Relaxed point defects in CuZn2GaTe4 (I-4)

Each is one defect in a periodic cell, named by the atoms that it adds and removes. Nearby atoms may have rearranged, and its site needn't be the most stable one. Unless it was free, the lattice is the bulk crystal's, which may come from another functional.

One interstitial H atom (Cu6Ga6HTe24Zn12, charge +1), loosely relaxed in r2SCAN:
49
Lattice="3.0343 -9.1029 -6.0677 3.0343 9.1029 -6.0677 9.1029 -3.0343 6.0677" pbc="T T T"
Ga 6.092 -3.051 -9.107
Zn 9.202 -0.097 -9.002
Ga 5.977 3.142 -8.995
Te 4.511 -4.496 -7.556
Te 7.6 -1.559 -7.531
Te 4.514 1.545 -7.524
Zn 6.165 -5.969 -6.173
Cu 3.041 -3.014 -6.069
Cu 9.11 -3.026 -6.073
Cu 9.101 3.029 -6.062
Zn 6.077 0.004 -6.045
Zn 12.127 -0.009 -6.039
Zn 6.069 6.057 -6.019
H 3.618 -8.333 -5.368
Te 13.653 -4.551 -4.55
Te 7.644 -4.5 -4.573
Te 4.517 -1.54 -4.59
Te 10.577 -1.545 -4.587
Te 7.63 1.546 -4.588
Te 4.513 4.505 -4.588
Te 4.731 -7.392 -4.38
Ga 3.038 0.022 -3.061
Zn 12.117 3.023 -3.053
Ga 9.084 6.037 -3.054
Ga 9.127 -6.064 -3.035
Zn 6.07 -3.014 -3.031
Zn 12.11 -3.014 -3.02
Ga 9.105 0.002 -3.032
Zn 6.083 3.031 -3.034
Te 10.608 -10.616 -1.529
Te 7.583 -7.534 -1.456
Te 10.649 -4.58 -1.467
Te 1.539 -1.529 -1.519
Te 7.56 -1.474 -1.476
Te 4.593 1.472 -1.488
Te 10.648 1.485 -1.48
Te 7.552 4.59 -1.474
Te 4.592 -4.558 -1.444
Cu 11.853 5.773 -0.307
Zn 9.095 -3.032 -0.006
Cu 6.077 0.003 -0.004
Cu 12.129 0.008 -0.006
Zn 9.086 3.019 -0.012
Te 10.656 -7.544 1.457
Te 7.548 -4.579 1.467
Te 4.603 -1.489 1.47
Te 10.654 -1.488 1.46
Te 7.547 1.488 1.471
Zn 9.126 0.01 3.001

One interstitial H atom (Cu6Ga6HTe24Zn12, charge -1), relaxed in r2SCAN:
49
Lattice="3.0343 -9.1029 -6.0677 3.0343 9.1029 -6.0677 9.1029 -3.0343 6.0677" pbc="T T T"
Zn 9.046 -0.079 -8.972
Te 7.509 -1.669 -7.656
Te 4.578 1.522 -7.555
Te 4.476 -4.54 -7.408
Cu 3.078 -9.043 -6.08
Cu 9.076 -2.941 -6.119
Zn 6.208 -0.062 -6.139
Cu 3.096 2.996 -6.111
Zn 6.108 -6.056 -6.009
Cu 3.013 -2.979 -5.997
Cu 9.11 3.045 -6.047
Te 4.565 -7.613 -4.552
Te 7.664 -4.475 -4.579
Te 13.676 -4.425 -4.631
Te 4.552 -1.5 -4.583
Te 10.589 -1.53 -4.584
Te 7.637 1.542 -4.578
Te 4.622 4.463 -4.647
Ga 2.417 5.451 -3.611
Ga 3.06 -6.07 -3.024
Ga 9.088 -6.047 -3.007
Zn 6.091 -3.003 -3.027
Zn 12.146 -3.006 -3.031
Ga 3.06 0.01 -3.025
Ga 9.138 0.027 -3.033
Zn 6.098 3.026 -3.021
Ga 9.084 6.075 -3.028
Te 10.632 -10.652 -1.482
Te 7.555 -7.543 -1.459
Te 4.609 -4.565 -1.475
Te 10.655 -4.56 -1.46
Te 1.509 -1.467 -1.466
Te 7.582 -1.446 -1.458
Te 4.589 1.505 -1.46
Te 10.668 1.496 -1.461
Te 7.532 4.612 -1.484
Zn 9.11 -9.092 0.005
Zn 3.078 -3.003 0.014
Zn 9.119 -3.009 0.028
Cu 6.091 0.037 0.023
Zn 9.108 3.104 0
Te 10.658 -7.551 1.505
Te 7.556 -4.56 1.492
Te 10.685 -1.475 1.499
Te 4.601 -1.446 1.501
Te 7.548 1.544 1.503
H 10.58 1.511 1.551
Zn 9.107 -6.06 3.047
Zn 9.111 0.034 3.074

One interstitial H atom (Cu6Ga6HTe24Zn12, atomic moments summing to 0.6 μB), loosely relaxed in r2SCAN:
49
Lattice="3.0343 -9.1029 -6.0677 3.0343 9.1029 -6.0677 9.1029 -3.0343 6.0677" pbc="T T T"
Ga 6.089 -3.047 -9.1
Ga 5.951 3.06 -9.084
Zn 9.19 -0.111 -9.038
Te 4.512 -4.509 -7.554
Te 7.6 -1.552 -7.527
Te 4.455 1.514 -7.468
Zn 6.191 -5.995 -6.203
Cu 9.118 -3.016 -6.071
Zn 6.053 0.001 -6.042
Zn 12.123 0.03 -6.027
H 3.67 -8.312 -5.271
Te 7.645 -4.496 -4.588
Te 4.519 -1.561 -4.579
Te 10.58 -1.53 -4.579
Te 7.643 1.537 -4.603
Te 4.515 4.524 -4.594
Te 13.656 -4.542 -4.548
Te 4.858 -7.402 -4.384
Ga 3.033 0.012 -3.063
Zn 6.107 3.043 -3.063
Ga 9.099 -6.078 -3.04
Zn 6.062 -3.043 -3.013
Zn 12.108 -3.009 -3.007
Ga 9.11 0.012 -3.021
Te 10.597 -10.618 -1.484
Te 7.562 -7.554 -1.473
Te 4.576 -4.586 -1.47
Te 10.641 -4.588 -1.497
Te 1.523 -1.505 -1.503
Te 7.566 -1.481 -1.477
Te 4.625 1.476 -1.535
Te 10.653 1.499 -1.47
Te 7.552 4.594 -1.479
Cu 11.901 5.835 -0.238
Cu 6.073 -6.069 -0.008
Cu 12.138 -6.043 -0.013
Zn 9.099 -3.053 -0.008
Zn 3.053 -3.046 0.004
Cu 6.074 0.004 -0.013
Cu 12.102 0.012 0.028
Zn 9.081 3.028 -0.006
Te 10.6 -7.476 1.445
Te 7.564 -4.599 1.469
Te 4.583 -1.482 1.455
Te 10.627 -1.493 1.482
Te 7.545 1.481 1.476
Zn 9.088 -6.056 3.018
Ga 6.06 -3.052 2.985
Zn 9.097 -0.012 3.034
